Relaxed structures from a DFT study of these cases:
- bis(ethylbenzene)molybdenum adsorbed on a full inhibitor layer of 3-hexyne (bound by hexyne → C6H9* + ½ H2; 2.8 per nm²) on bare TiN(100)
- bis(ethylbenzene)molybdenum adsorbed on a full inhibitor layer of 3-hexyne (bound by hexyne → C6H9* + ½ H2; 2.8 per nm²), less one molecule per cell, on bare TiN(100)
- the reaction Mo(PhEt)2 → C16H19Mo* + H* (by C-H scission, on the surface's metal atoms; Mo(PhEt)2 = bis(ethylbenzene)molybdenum) at a full inhibitor layer of 3-hexyne (bound by hexyne → C6H9* + ½ H2; 2.8 per nm²), less one molecule per cell, on bare TiN(100)
- the reaction Mo(PhEt)2 → Mo(PhEt)* + PhEt* (Mo(PhEt)2 = bis(ethylbenzene)molybdenum) at a full inhibitor layer of 3-hexyne (bound by hexyne → C6H9* + ½ H2; 2.8 per nm²), less one molecule per cell, on bare TiN(100)

They can include metastable forms and reference structures, such as a clean host or a free molecule. Learned potentials proposed many of the starting structures, and made any amorphous part.

A slab (C46H65MoN80Ti80), relaxed in r2SCAN+rVV10 with the first 80 atoms held:
272
Lattice="13.3585 0 0 0 13.3585 0 0 0 30" pbc="T T F"
N 0 0 6
N 6.679 0 6
Ti 4.676 0.668 6
Ti 11.355 0.668 6
N 2.672 1.336 6
N 9.351 1.336 6
Ti 0.668 2.004 6
Ti 7.347 2.004 6
N 5.343 2.672 6
N 12.023 2.672 6
Ti 3.34 3.34 6
Ti 10.019 3.34 6
N 1.336 4.008 6
N 8.015 4.008 6
Ti 6.011 4.676 6
Ti 12.691 4.676 6
N 4.008 5.343 6
N 10.687 5.343 6
Ti 2.004 6.011 6
Ti 8.683 6.011 6
N 0 6.679 6
N 6.679 6.679 6
Ti 4.676 7.347 6
Ti 11.355 7.347 6
N 2.672 8.015 6
N 9.351 8.015 6
Ti 0.668 8.683 6
Ti 7.347 8.683 6
N 5.343 9.351 6
N 12.023 9.351 6
Ti 3.34 10.019 6
Ti 10.019 10.019 6
N 1.336 10.687 6
N 8.015 10.687 6
Ti 6.011 11.355 6
Ti 12.691 11.355 6
N 4.008 12.023 6
N 10.687 12.023 6
Ti 2.004 12.691 6
Ti 8.683 12.691 6
Ti 0 0 8.112
Ti 6.679 0 8.112
N 4.676 0.668 8.112
N 11.355 0.668 8.112
Ti 2.672 1.336 8.112
Ti 9.351 1.336 8.112
N 0.668 2.004 8.112
N 7.347 2.004 8.112
Ti 5.343 2.672 8.112
Ti 12.023 2.672 8.112
N 3.34 3.34 8.112
N 10.019 3.34 8.112
Ti 1.336 4.008 8.112
Ti 8.015 4.008 8.112
N 6.011 4.676 8.112
N 12.691 4.676 8.112
Ti 4.008 5.343 8.112
Ti 10.687 5.343 8.112
N 2.004 6.011 8.112
N 8.683 6.011 8.112
Ti 0 6.679 8.112
Ti 6.679 6.679 8.112
N 4.676 7.347 8.112
N 11.355 7.347 8.112
Ti 2.672 8.015 8.112
Ti 9.351 8.015 8.112
N 0.668 8.683 8.112
N 7.347 8.683 8.112
Ti 5.343 9.351 8.112
Ti 12.023 9.351 8.112
N 3.34 10.019 8.112
N 10.019 10.019 8.112
Ti 1.336 10.687 8.112
Ti 8.015 10.687 8.112
N 6.011 11.355 8.112
N 12.691 11.355 8.112
Ti 4.008 12.023 8.112
Ti 10.687 12.023 8.112
N 2.004 12.691 8.112
N 8.683 12.691 8.112
N 6.679 -0.001 10.245
N 13.349 0.005 10.243
Ti 4.699 0.654 10.22
Ti 11.336 0.696 10.248
N 2.672 1.338 10.236
Ti 0.641 2.011 10.228
Ti 7.37 1.985 10.223
N 5.351 2.672 10.236
Ti 10.048 3.336 10.246
Ti 3.344 3.352 10.213
N 1.333 4.01 10.238
N 8.02 4.008 10.244
Ti 5.994 4.703 10.215
Ti 12.668 4.665 10.218
N 4.005 5.346 10.24
Ti 2.028 6.008 10.234
Ti 8.683 6.017 10.247
N 0.007 6.678 10.237
Ti 4.694 7.342 10.241
Ti 11.35 7.333 10.224
N 2.676 8.016 10.248
N 9.342 8.016 10.247
Ti 0.667 8.695 10.216
Ti 7.316 8.677 10.239
N 5.343 9.352 10.247
N 12.014 9.352 10.239
Ti 3.367 10.009 10.231
Ti 9.995 10.023 10.238
N 1.343 10.687 10.237
Ti 6.038 11.353 10.24
Ti 12.69 11.36 10.224
N 4.014 12.019 10.241
N 10.68 12.03 10.25
Ti 1.999 12.687 10.214
Ti 8.663 12.696 10.238
N 9.353 1.336 10.257
N 12.024 2.671 10.255
N 10.681 5.344 10.253
N 6.685 6.676 10.26
N 8.015 10.68 10.259
Ti 2.673 1.335 12.214
Ti 5.344 2.67 12.219
Ti 1.337 4.012 12.229
Ti 8.024 4.021 12.23
Ti 0.006 6.694 12.227
Ti 2.671 8.014 12.243
Ti 9.347 8.008 12.244
Ti 12.026 9.355 12.226
Ti 1.335 10.689 12.231
Ti 4.008 12.024 12.231
Ti 10.687 12.025 12.245
Ti 0.005 13.357 12.237
N 7.339 2.035 12.306
N 3.335 3.32 12.339
N 6.022 4.645 12.291
N 12.718 4.703 12.283
N 4.662 7.36 12.346
N 11.359 7.361 12.346
N 7.355 8.655 12.319
N 6.003 11.379 12.328
N 8.688 12.669 12.33
Ti 6.67 0.011 12.386
N 4.658 0.675 12.356
N 11.363 0.665 12.383
Ti 9.329 1.337 12.377
N 0.687 1.998 12.366
Ti 12.039 2.677 12.416
N 10.002 3.339 12.361
Ti 3.997 5.33 12.361
Ti 10.712 5.331 12.356
N 1.994 6.016 12.381
N 8.685 6.007 12.382
Ti 6.642 6.651 12.4
N 0.667 8.688 12.383
Ti 5.339 9.356 12.404
N 3.328 10.025 12.374
N 10.028 10.015 12.365
Ti 7.999 10.678 12.365
N 12.691 11.358 12.395
N 2.006 12.691 12.365
C 6.634 0.239 14.643
C 12.239 3.016 14.649
C 4.011 5.135 14.644
C 5.493 9.465 14.635
C 7.796 0.707 14.823
C 9.109 1.075 14.789
H 2.406 3.762 14.754
C 11.62 4.114 14.828
H 7.692 4.506 14.839
C 11.044 5.338 14.827
C 5.115 5.71 14.808
C 6.376 6.258 14.779
H 8.82 8.353 14.79
C 6.657 9.945 14.827
C 7.951 10.338 14.845
H 2.144 10.863 14.831
H 9.942 12.432 14.815
H 12.878 6.512 14.886
H 11.395 7.48 14.913
H 1.919 0.023 15.008
H 11.134 0.363 15.027
H 9.349 2.118 15.009
H 6.423 7.32 15.03
H 10.011 9.666 14.966
H 9.987 5.37 15.068
H 8.146 11.382 15.09
H 5.113 12.237 15.166
H 0.364 12.555 15.172
C 10.121 0.055 15.275
H 4.642 0.561 15.259
C 11.845 6.549 15.26
C 9.012 9.333 15.254
H 12.86 1.105 15.352
C 2.866 4.546 15.375
C 7.485 5.431 15.399
H 8.399 6.02 15.425
H 4.294 7.91 15.389
H 3.503 9.446 15.366
H 2.094 5.313 15.502
C 5.465 13.228 15.485
C 12.945 2.152 15.642
H 0.66 2.369 15.561
C 4.46 8.975 15.591
C 1.343 12.704 15.642
H 1.973 7.612 15.832
C 2.039 11.364 15.809
H 12.244 10.457 16.049
H 3.077 11.523 16.144
H 9.019 9.163 16.337
H 7.259 5.119 16.425
H 11.928 6.598 16.35
H 10.059 13.253 16.356
H 3.962 3.126 16.589
H 1.176 13.177 16.61
C 3.246 3.94 16.725
C 1.43 7.859 16.749
C 1.369 10.467 16.779
C 5.752 13.212 16.983
C 12.482 2.336 17.083
H 0.542 5.909 17.101
C 1.205 9.149 17.06
C 4.822 9.168 17.058
C 11.919 10.596 17.072
H 12.265 12.74 17.137
H 11.419 2.103 17.176
H 2.365 3.545 17.238
H 6.541 12.492 17.21
H 6.084 0.836 17.323
H 5.745 8.632 17.296
H 4.993 10.226 17.277
H 12.624 3.371 17.404
H 3.713 4.691 17.366
H 11.503 8.518 17.388
C 1.06 6.713 17.636
H 4.861 12.935 17.555
H 4.023 8.797 17.704
C 11.892 11.885 17.684
H 13.038 1.686 17.766
C 11.407 9.51 17.809
H 1.95 6.25 18.081
H 9.623 7.196 18.164
H 0.416 7.057 18.449
H 2.626 13.272 18.366
Mo 0.348 10.465 18.486
C 10.964 12.098 18.746
H 11.2 6.887 18.894
C 10.641 9.709 18.969
H 3.322 10.896 18.96
C 10.174 7.193 19.108
H 10.769 13.113 19.076
H 1.241 0.648 19.153
C 2.082 13.324 19.313
C 10.349 11.036 19.364
C 2.384 10.799 19.494
H 2.535 8.659 19.617
C 1.549 11.961 19.646
H 9.731 6.433 19.752
C 10.125 8.558 19.783
C 1.941 9.528 19.87
H 3.376 1.511 20.128
H 9.097 8.786 20.085
H 9.657 11.204 20.183
C 3.003 0.521 20.399
C 0.643 9.349 20.442
C 0.388 11.789 20.475
H 3.863 13.223 20.549
H 0.306 8.366 20.738
H 10.694 8.511 20.724
H 13.139 12.657 20.707
C 13.306 10.528 20.86
H 2.478 0.603 21.353
H 12.353 10.436 21.367

A slab (C40H56MoN80Ti80), relaxed in r2SCAN+rVV10 with the first 80 atoms held:
257
Lattice="13.3585 0 0 0 13.3585 0 0 0 30" pbc="T T F"
N 0 0 6
N 6.679 0 6
Ti 4.676 0.668 6
Ti 11.355 0.668 6
N 2.672 1.336 6
N 9.351 1.336 6
Ti 0.668 2.004 6
Ti 7.347 2.004 6
N 5.343 2.672 6
N 12.023 2.672 6
Ti 3.34 3.34 6
Ti 10.019 3.34 6
N 1.336 4.008 6
N 8.015 4.008 6
Ti 6.011 4.676 6
Ti 12.691 4.676 6
N 4.008 5.343 6
N 10.687 5.343 6
Ti 2.004 6.011 6
Ti 8.683 6.011 6
N 0 6.679 6
N 6.679 6.679 6
Ti 4.676 7.347 6
Ti 11.355 7.347 6
N 2.672 8.015 6
N 9.351 8.015 6
Ti 0.668 8.683 6
Ti 7.347 8.683 6
N 5.343 9.351 6
N 12.023 9.351 6
Ti 3.34 10.019 6
Ti 10.019 10.019 6
N 1.336 10.687 6
N 8.015 10.687 6
Ti 6.011 11.355 6
Ti 12.691 11.355 6
N 4.008 12.023 6
N 10.687 12.023 6
Ti 2.004 12.691 6
Ti 8.683 12.691 6
Ti 0 0 8.112
Ti 6.679 0 8.112
N 4.676 0.668 8.112
N 11.355 0.668 8.112
Ti 2.672 1.336 8.112
Ti 9.351 1.336 8.112
N 0.668 2.004 8.112
N 7.347 2.004 8.112
Ti 5.343 2.672 8.112
Ti 12.023 2.672 8.112
N 3.34 3.34 8.112
N 10.019 3.34 8.112
Ti 1.336 4.008 8.112
Ti 8.015 4.008 8.112
N 6.011 4.676 8.112
N 12.691 4.676 8.112
Ti 4.008 5.343 8.112
Ti 10.687 5.343 8.112
N 2.004 6.011 8.112
N 8.683 6.011 8.112
Ti 0 6.679 8.112
Ti 6.679 6.679 8.112
N 4.676 7.347 8.112
N 11.355 7.347 8.112
Ti 2.672 8.015 8.112
Ti 9.351 8.015 8.112
N 0.668 8.683 8.112
N 7.347 8.683 8.112
Ti 5.343 9.351 8.112
Ti 12.023 9.351 8.112
N 3.34 10.019 8.112
N 10.019 10.019 8.112
Ti 1.336 10.687 8.112
Ti 8.015 10.687 8.112
N 6.011 11.355 8.112
N 12.691 11.355 8.112
Ti 4.008 12.023 8.112
Ti 10.687 12.023 8.112
N 2.004 12.691 8.112
N 8.683 12.691 8.112
N 6.679 0 10.244
N 13.349 0.003 10.24
Ti 4.698 0.656 10.219
Ti 11.334 0.69 10.244
N 2.674 1.338 10.235
Ti 0.647 2.009 10.22
Ti 7.369 1.986 10.222
N 5.351 2.674 10.238
Ti 10.045 3.339 10.241
Ti 3.347 3.356 10.219
N 1.332 4.011 10.239
N 8.015 4.009 10.243
Ti 5.987 4.706 10.223
Ti 12.662 4.671 10.216
N 4.005 5.348 10.243
Ti 2.033 6.006 10.231
Ti 8.69 6.014 10.247
N 0.007 6.678 10.24
Ti 4.693 7.344 10.24
Ti 11.347 7.326 10.229
N 2.676 8.017 10.243
Ti 0.664 8.695 10.215
Ti 7.317 8.679 10.245
N 12.013 9.348 10.238
N 5.344 9.354 10.248
Ti 3.368 10.011 10.232
Ti 9.998 10.019 10.238
N 1.344 10.686 10.239
Ti 6.037 11.355 10.236
Ti 12.69 11.356 10.222
N 4.014 12.021 10.242
N 10.68 12.027 10.248
Ti 2 12.687 10.218
Ti 8.663 12.695 10.237
N 9.353 1.336 10.256
N 12.026 2.669 10.252
N 10.681 5.34 10.255
N 6.686 6.678 10.26
N 9.342 8.014 10.251
N 8.017 10.68 10.256
Ti 2.67 1.336 12.216
Ti 5.342 2.672 12.224
Ti 1.338 4.014 12.227
Ti 8.018 4.021 12.225
Ti 0.001 6.689 12.226
Ti 2.676 8.016 12.235
Ti 9.353 8.001 12.248
Ti 12.025 9.352 12.228
Ti 1.335 10.69 12.233
Ti 4.006 12.027 12.233
Ti 10.689 12.026 12.239
Ti 0.002 13.352 12.23
N 4.66 0.674 12.347
N 0.69 1.995 12.328
N 7.338 2.035 12.302
N 9.998 3.324 12.337
N 6.02 4.65 12.314
N 12.717 4.699 12.289
N 4.664 7.372 12.335
N 7.357 8.66 12.332
N 6.005 11.386 12.31
N 8.691 12.673 12.336
Ti 6.675 0.013 12.38
N 11.362 0.66 12.384
Ti 9.326 1.33 12.376
Ti 12.045 2.666 12.367
N 3.333 3.325 12.366
Ti 3.991 5.327 12.393
Ti 10.708 5.31 12.408
N 1.991 6.019 12.373
N 8.687 6.001 12.381
Ti 6.635 6.665 12.38
N 11.361 7.349 12.38
N 0.667 8.687 12.369
Ti 5.34 9.371 12.414
N 3.326 10.027 12.379
N 10.029 10.012 12.366
Ti 8.005 10.679 12.356
N 12.69 11.354 12.392
N 2.003 12.694 12.395
C 6.624 0.249 14.647
C 4.028 5.354 14.641
C 5.514 9.623 14.63
C 12.532 2.845 14.678
C 10.886 4.89 14.709
C 7.78 0.727 14.831
C 9.074 1.163 14.804
C 11.703 3.77 14.782
C 5.161 5.889 14.833
C 6.418 6.406 14.834
H 12.562 9.274 14.849
C 6.694 10.073 14.815
C 7.99 10.446 14.845
H 4.364 1.806 14.924
H 1.104 2.05 14.945
H 9.847 4.654 14.933
H 8.857 8.462 14.901
H 1.617 8.62 14.878
H 4.734 12.659 14.94
H 9.231 2.231 14.974
H 7.558 4.566 14.975
H 6.495 7.484 14.993
H 10.044 9.778 15.009
H 8.196 11.503 15.004
H 10.098 12.611 14.962
H 11.139 0.673 15.137
H 13.19 0.908 15.229
H 2.497 3.983 15.16
H 8.508 6.048 15.186
H 12.441 6.325 15.182
H 10.819 6.999 15.219
C 9.043 9.464 15.312
H 1.303 12.264 15.293
C 10.158 0.268 15.376
C 0.107 1.956 15.396
C 7.55 5.578 15.402
H 2.075 5.661 15.389
C 2.896 4.943 15.518
C 11.405 6.108 15.457
H 4.12 8.278 15.456
H 3.583 9.933 15.456
C 5.412 13.339 15.475
C 4.463 9.304 15.641
C 4.665 1.267 15.829
C 1.021 8.522 15.78
C 13.016 8.897 15.764
H 12.339 12.376 16.249
H 3.762 1.05 16.409
H 5.304 1.933 16.411
H 9.032 9.352 16.403
C 1.137 12.09 16.354
H 5.698 12.813 16.393
H 10.084 0.168 16.466
H 7.471 5.455 16.489
H 11.389 5.977 16.546
H 3.229 11.707 16.784
C 0.18 2.249 16.891
C 12.231 8.764 16.937
H 11.186 9.04 16.904
C 13.184 12.166 16.897
C 3.271 4.825 16.994
H 2.654 7.805 17.008
C 1.607 8.075 16.984
H 0.488 3.284 17.052
H 4.013 4.038 17.137
C 4.931 9.45 17.086
C 2.23 11.779 17.197
H 5.727 8.733 17.301
H 5.338 10.451 17.255
H 0.891 1.585 17.388
H 12.56 2.117 17.353
H 3.708 5.76 17.352
Mo 0.637 10.123 17.364
H 2.4 4.595 17.611
H 4.113 9.292 17.793
C 12.798 8.294 18.142
H 10.842 11.731 18.108
C 0.827 7.985 18.162
C 12.955 11.935 18.28
H 11.253 0.801 18.513
H 10.023 7.758 18.5
C 2.012 11.512 18.567
C 11.574 12.041 18.862
H 10.32 9.429 18.987
H 1.282 7.641 19.085
C 0.7 11.593 19.104
H 2.845 11.237 19.204
C 11.248 0.096 19.345
C 10.493 8.386 19.261
C 11.977 8.077 19.391
H 12.096 7.027 19.683
H 11.488 11.34 19.696
H 10.261 0.132 19.81
H 11.984 0.438 20.075
H 9.982 8.201 20.206
H 12.413 8.663 20.207
H 0.531 11.377 20.154

A slab (C40H56MoN80Ti80), relaxed in r2SCAN+rVV10 with the first 80 atoms held:
257
Lattice="13.3585 0 0 0 13.3585 0 0 0 30" pbc="T T F"
N 0 0 6
N 6.679 0 6
Ti 4.676 0.668 6
Ti 11.355 0.668 6
N 2.672 1.336 6
N 9.351 1.336 6
Ti 0.668 2.004 6
Ti 7.347 2.004 6
N 5.343 2.672 6
N 12.023 2.672 6
Ti 3.34 3.34 6
Ti 10.019 3.34 6
N 1.336 4.008 6
N 8.015 4.008 6
Ti 6.011 4.676 6
Ti 12.691 4.676 6
N 4.008 5.343 6
N 10.687 5.343 6
Ti 2.004 6.011 6
Ti 8.683 6.011 6
N 0 6.679 6
N 6.679 6.679 6
Ti 4.676 7.347 6
Ti 11.355 7.347 6
N 2.672 8.015 6
N 9.351 8.015 6
Ti 0.668 8.683 6
Ti 7.347 8.683 6
N 5.343 9.351 6
N 12.023 9.351 6
Ti 3.34 10.019 6
Ti 10.019 10.019 6
N 1.336 10.687 6
N 8.015 10.687 6
Ti 6.011 11.355 6
Ti 12.691 11.355 6
N 4.008 12.023 6
N 10.687 12.023 6
Ti 2.004 12.691 6
Ti 8.683 12.691 6
Ti 0 0 8.112
Ti 6.679 0 8.112
N 4.676 0.668 8.112
N 11.355 0.668 8.112
Ti 2.672 1.336 8.112
Ti 9.351 1.336 8.112
N 0.668 2.004 8.112
N 7.347 2.004 8.112
Ti 5.343 2.672 8.112
Ti 12.023 2.672 8.112
N 3.34 3.34 8.112
N 10.019 3.34 8.112
Ti 1.336 4.008 8.112
Ti 8.015 4.008 8.112
N 6.011 4.676 8.112
N 12.691 4.676 8.112
Ti 4.008 5.343 8.112
Ti 10.687 5.343 8.112
N 2.004 6.011 8.112
N 8.683 6.011 8.112
Ti 0 6.679 8.112
Ti 6.679 6.679 8.112
N 4.676 7.347 8.112
N 11.355 7.347 8.112
Ti 2.672 8.015 8.112
Ti 9.351 8.015 8.112
N 0.668 8.683 8.112
N 7.347 8.683 8.112
Ti 5.343 9.351 8.112
Ti 12.023 9.351 8.112
N 3.34 10.019 8.112
N 10.019 10.019 8.112
Ti 1.336 10.687 8.112
Ti 8.015 10.687 8.112
N 6.011 11.355 8.112
N 12.691 11.355 8.112
Ti 4.008 12.023 8.112
Ti 10.687 12.023 8.112
N 2.004 12.691 8.112
N 8.683 12.691 8.112
N 6.68 0 10.244
N 13.35 0.003 10.239
Ti 4.699 0.656 10.219
Ti 11.335 0.691 10.244
N 2.674 1.338 10.235
Ti 0.647 2.009 10.221
Ti 7.369 1.986 10.223
N 5.35 2.674 10.238
Ti 10.045 3.339 10.24
Ti 3.346 3.355 10.219
N 1.332 4.011 10.239
N 8.015 4.009 10.243
Ti 5.988 4.706 10.223
Ti 12.662 4.671 10.217
N 4.005 5.348 10.243
Ti 2.032 6.006 10.231
Ti 8.69 6.015 10.247
N 0.006 6.678 10.24
Ti 4.693 7.344 10.24
Ti 11.346 7.326 10.229
N 2.676 8.017 10.244
Ti 0.665 8.695 10.215
Ti 7.317 8.678 10.245
N 12.013 9.348 10.238
N 5.344 9.355 10.249
Ti 3.368 10.011 10.232
Ti 9.998 10.019 10.237
N 1.344 10.686 10.239
Ti 6.037 11.355 10.236
Ti 12.691 11.357 10.222
N 4.014 12.021 10.241
N 10.68 12.027 10.248
Ti 2 12.686 10.218
Ti 8.662 12.695 10.236
N 9.353 1.336 10.256
N 12.026 2.67 10.253
N 10.68 5.34 10.255
N 6.686 6.678 10.26
N 9.342 8.014 10.25
N 8.017 10.68 10.255
Ti 2.67 1.336 12.217
Ti 5.342 2.672 12.224
Ti 1.338 4.013 12.228
Ti 8.017 4.02 12.225
Ti 0.001 6.688 12.226
Ti 2.676 8.017 12.235
Ti 9.353 8.001 12.248
Ti 12.025 9.355 12.227
Ti 1.335 10.687 12.234
Ti 4.007 12.028 12.231
Ti 10.688 12.026 12.238
Ti 0.004 13.354 12.23
N 4.661 0.674 12.349
N 0.69 1.996 12.332
N 7.339 2.035 12.303
N 9.997 3.323 12.332
N 6.019 4.65 12.314
N 12.716 4.7 12.292
N 4.664 7.373 12.335
N 7.357 8.66 12.33
N 6.005 11.386 12.309
N 8.692 12.673 12.336
Ti 6.676 0.012 12.384
N 11.362 0.66 12.385
Ti 9.328 1.328 12.375
Ti 12.044 2.669 12.367
N 3.333 3.325 12.365
Ti 3.992 5.329 12.388
Ti 10.705 5.312 12.408
N 1.991 6.02 12.372
N 8.685 6.002 12.38
Ti 6.635 6.665 12.385
N 11.36 7.349 12.384
N 0.667 8.686 12.374
Ti 5.34 9.371 12.416
N 3.327 10.027 12.379
N 10.03 10.012 12.364
Ti 8.007 10.678 12.354
N 12.69 11.354 12.39
N 2.003 12.694 12.388
C 6.642 0.241 14.645
C 4.005 5.352 14.643
C 5.526 9.624 14.631
C 12.517 2.855 14.684
C 10.838 4.871 14.704
C 7.796 0.727 14.832
C 9.087 1.168 14.811
C 11.668 3.76 14.78
C 5.136 5.888 14.833
C 6.398 6.401 14.824
C 6.709 10.069 14.811
C 8.007 10.432 14.843
H 4.365 1.781 14.911
H 9.797 4.619 14.904
H 1.566 8.309 14.905
H 8.863 8.442 14.869
H 12.486 8.854 14.884
H 9.238 2.239 14.968
H 7.527 4.555 14.971
H 6.477 7.477 14.996
H 10.058 9.749 15.013
H 8.224 11.487 15.007
H 2.046 11.866 14.97
H 4.762 12.639 14.97
H 10.093 12.614 15.035
H 11.157 0.665 15.143
H 13.269 0.926 15.127
H 1.111 2.168 15.051
H 2.464 3.973 15.09
H 12.906 12.041 15.057
H 8.482 6.032 15.195
H 12.377 6.288 15.231
H 10.759 6.974 15.238
C 9.052 9.435 15.3
C 10.171 0.286 15.404
C 0.09 1.969 15.404
H 2.04 5.645 15.36
C 7.521 5.566 15.401
C 2.856 4.922 15.485
C 11.334 6.079 15.48
H 4.137 8.284 15.476
H 3.612 9.941 15.505
C 5.436 13.336 15.486
C 4.492 9.306 15.662
C 4.68 1.262 15.824
C 1.015 8.357 15.841
C 12.996 8.679 15.829
C 1.537 11.897 15.93
C 0.125 12.027 15.979
H 3.785 1.048 16.415
H 5.318 1.946 16.386
H 9.032 9.301 16.388
H 5.734 12.83 16.412
H 10.103 0.238 16.497
H 7.431 5.439 16.486
H 11.292 5.935 16.567
C 0.02 2.12 16.92
C 3.196 4.757 16.964
C 12.275 8.751 17.044
H 11.221 9.005 17.032
H 3.95 3.979 17.097
H 2.719 7.868 17.087
C 1.667 8.117 17.073
C 4.999 9.433 17.096
Mo 0.653 10.183 17.143
H 3.355 11.7 17.101
C 2.277 11.811 17.134
H 0.213 3.156 17.206
C 12.823 12.092 17.232
H 12.384 1.851 17.28
H 5.778 8.691 17.291
H 5.443 10.42 17.255
H 11.742 12.176 17.267
H 0.751 1.472 17.41
H 3.601 5.686 17.37
H 2.312 4.485 17.545
H 4.197 9.302 17.826
C 0.946 8.209 18.286
C 12.921 8.525 18.288
C 1.609 11.857 18.381
C 0.196 11.999 18.448
H 10.849 6.867 19.06
H 1.455 8.042 19.23
H 2.177 11.773 19.301
H 12.193 0.807 19.538
H 11.338 9.292 19.487
C 12.132 8.544 19.564
H 11.852 11.684 19.686
C 12.855 12.11 19.771
C 11.522 7.173 19.864
H 12.3 6.412 19.951
C 12.76 0.202 20.248
H 0.395 0.647 20.341
H 12.781 8.853 20.389
H 0.033 11.51 20.512
H 10.953 7.189 20.795
H 12.266 0.264 21.219
